Relaxed structures: BaAuIn3

One point defect at a time was put into BaAuIn3: In vacancy (5-fold site); Ba-on-In antisite (4-fold site). The perfect cell has 25 atoms. Its lattice was held, and the atoms relaxed.

BaAuIn3 (I4mm), relaxed in r2SCAN+D4:
{"group": "I4mm", "cell": {"a": 4.779, "c": 12.065}, "sites": [["Au", "2a", 0, 0, 0.6213], ["Ba", "2a", 0, 0, 0.0025], ["In", "2a", 0, 0, 0.3945], ["In", "4b", 0, 0.5, 0.2448]]}

A neutral In vacancy (5-fold site) in BaAuIn3 (I4mm), 25-atom cell, relaxed in r2SCAN:
{"group": "I4", "cell": {"a": 10.733, "c": 12.096}, "sites": [["Au", "2a", 0, 0, 0.4435], ["Au", "8c", 0.0957, 0.7027, 0.9177], ["Ba", "2a", 0, 0, 0.7954], ["Ba", "8c", 0.0967, 0.7036, 0.3044], ["In", "4b", 0, 0.5, 0.0422], ["In", "8c", 0.0939, 0.1871, 0.0478], ["In", "8c", 0.1034, 0.6987, 0.6907], ["In", "8c", 0.1051, 0.2086, 0.5446]]}

A neutral In vacancy (5-fold site) in BaAuIn3 (I4mm), 25-atom cell, relaxed in PBEsol:
{"group": "I4", "cell": {"a": 10.614, "c": 11.982}, "sites": [["Au", "2a", 0, 0, 0.4345], ["Au", "8c", 0.0963, 0.7027, 0.9184], ["Ba", "2a", 0, 0, 0.7968], ["Ba", "8c", 0.0965, 0.7037, 0.3038], ["In", "4b", 0, 0.5, 0.0426], ["In", "8c", 0.0943, 0.1876, 0.0489], ["In", "8c", 0.1029, 0.6992, 0.6919], ["In", "8c", 0.1037, 0.2061, 0.5439]]}

A neutral In vacancy (5-fold site) in BaAuIn3 (I4mm), 25-atom cell, relaxed in r2SCAN+D4:
{"group": "I4", "cell": {"a": 10.685, "c": 12.065}, "sites": [["Au", "2a", 0, 0, 0.4408], ["Au", "8c", 0.0957, 0.7029, 0.9175], ["Ba", "2a", 0, 0, 0.7957], ["Ba", "8c", 0.0967, 0.7038, 0.3043], ["In", "4b", 0, 0.5, 0.0423], ["In", "8c", 0.0938, 0.1868, 0.0487], ["In", "8c", 0.1033, 0.6988, 0.6907], ["In", "8c", 0.1049, 0.2082, 0.5445]]}

A neutral Ba-on-In antisite (4-fold site) in BaAuIn3 (I4mm), 25-atom cell, relaxed in r2SCAN:
25
Lattice="-2.4001 7.2002 6.0481 -7.2002 -2.4001 -6.0481 -7.2002 -2.4001 6.0481" pbc="T T T"
In -9.593 -2.507 -3.01
In -7.114 -0.015 -3.016
Au -7.2 -2.4 -1.515
Au -11.984 -2.867 -1.42
Ba -9.394 0.016 0.022
Ba -4.822 0.019 -0.045
In -7.2 -2.4 1.218
In -11.966 -2.289 1.208
In -12.035 2.289 1.208
In -7.303 2.443 1.311
In -2.297 2.358 1.311
In -9.58 -2.216 2.925
In -9.687 2.415 3.032
In -7.207 4.907 3.039
In -12 0 3.096
In -7.204 -0.044 3.091
Ba -4.8 2.4 3.59
Au -14.385 -0.048 4.604
Au -9.616 0.048 4.604
Au -4.816 5.267 4.628
Ba -7.2 -2.4 5.99
Ba -11.978 2.381 6.003
Ba -7.406 2.384 6.07
In -7.22 4.616 8.973
In -9.596 2.444 9.139

A neutral Ba-on-In antisite (4-fold site) in BaAuIn3 (I4mm), 25-atom cell, relaxed in PBEsol:
25
Lattice="-2.3733 7.1199 5.991 -7.1199 -2.3733 -5.991 -7.1199 -2.3733 5.991" pbc="T T T"
In -9.494 -2.478 -2.979
In -7.051 -0.005 -2.979
Au -7.12 -2.373 -1.508
Au -11.855 -2.836 -1.414
Ba -9.298 0.018 0.027
Ba -4.766 0.015 -0.038
In -7.12 -2.373 1.191
In -11.849 -2.254 1.188
In -11.884 2.254 1.188
In -2.292 2.33 1.294
In -7.201 2.416 1.294
In -9.478 -2.187 2.882
In -9.562 2.379 3.012
In -7.119 4.851 3.012
In -11.867 0 3.081
In -7.121 -0.038 3.06
Ba -4.747 2.373 3.568
Au -14.231 -0.039 4.569
Au -9.502 0.039 4.569
Au -4.758 5.209 4.577
Ba -7.12 -2.373 5.943
Ba -11.848 2.359 5.953
Ba -7.315 2.355 6.018
In -7.135 4.561 8.873
In -9.493 2.411 9.051

A neutral Ba-on-In antisite (4-fold site) in BaAuIn3 (I4mm), 25-atom cell, relaxed in r2SCAN+D4:
25
Lattice="-2.3893 7.1678 6.0324 -7.1678 -2.3893 -6.0324 -7.1678 -2.3893 6.0324" pbc="T T T"
In -9.551 -2.499 -3.006
In -7.08 -0.01 -3.009
Au -7.168 -2.389 -1.512
Au -11.931 -2.857 -1.417
Ba -9.355 0.017 0.016
Ba -4.8 0.021 -0.039
In -7.168 -2.389 1.21
In -11.913 -2.274 1.201
In -11.979 2.274 1.201
In -2.29 2.348 1.314
In -7.267 2.431 1.314
In -9.538 -2.204 2.91
In -9.645 2.399 3.024
In -7.173 4.889 3.027
In -11.946 0 3.089
In -7.173 -0.045 3.079
Ba -4.779 2.389 3.591
Au -14.32 -0.043 4.601
Au -9.572 0.043 4.601
Au -4.794 5.247 4.615
Ba -7.168 -2.389 5.979
Ba -11.925 2.368 5.993
Ba -7.37 2.373 6.048
In -7.187 4.593 8.943
In -9.552 2.434 9.112
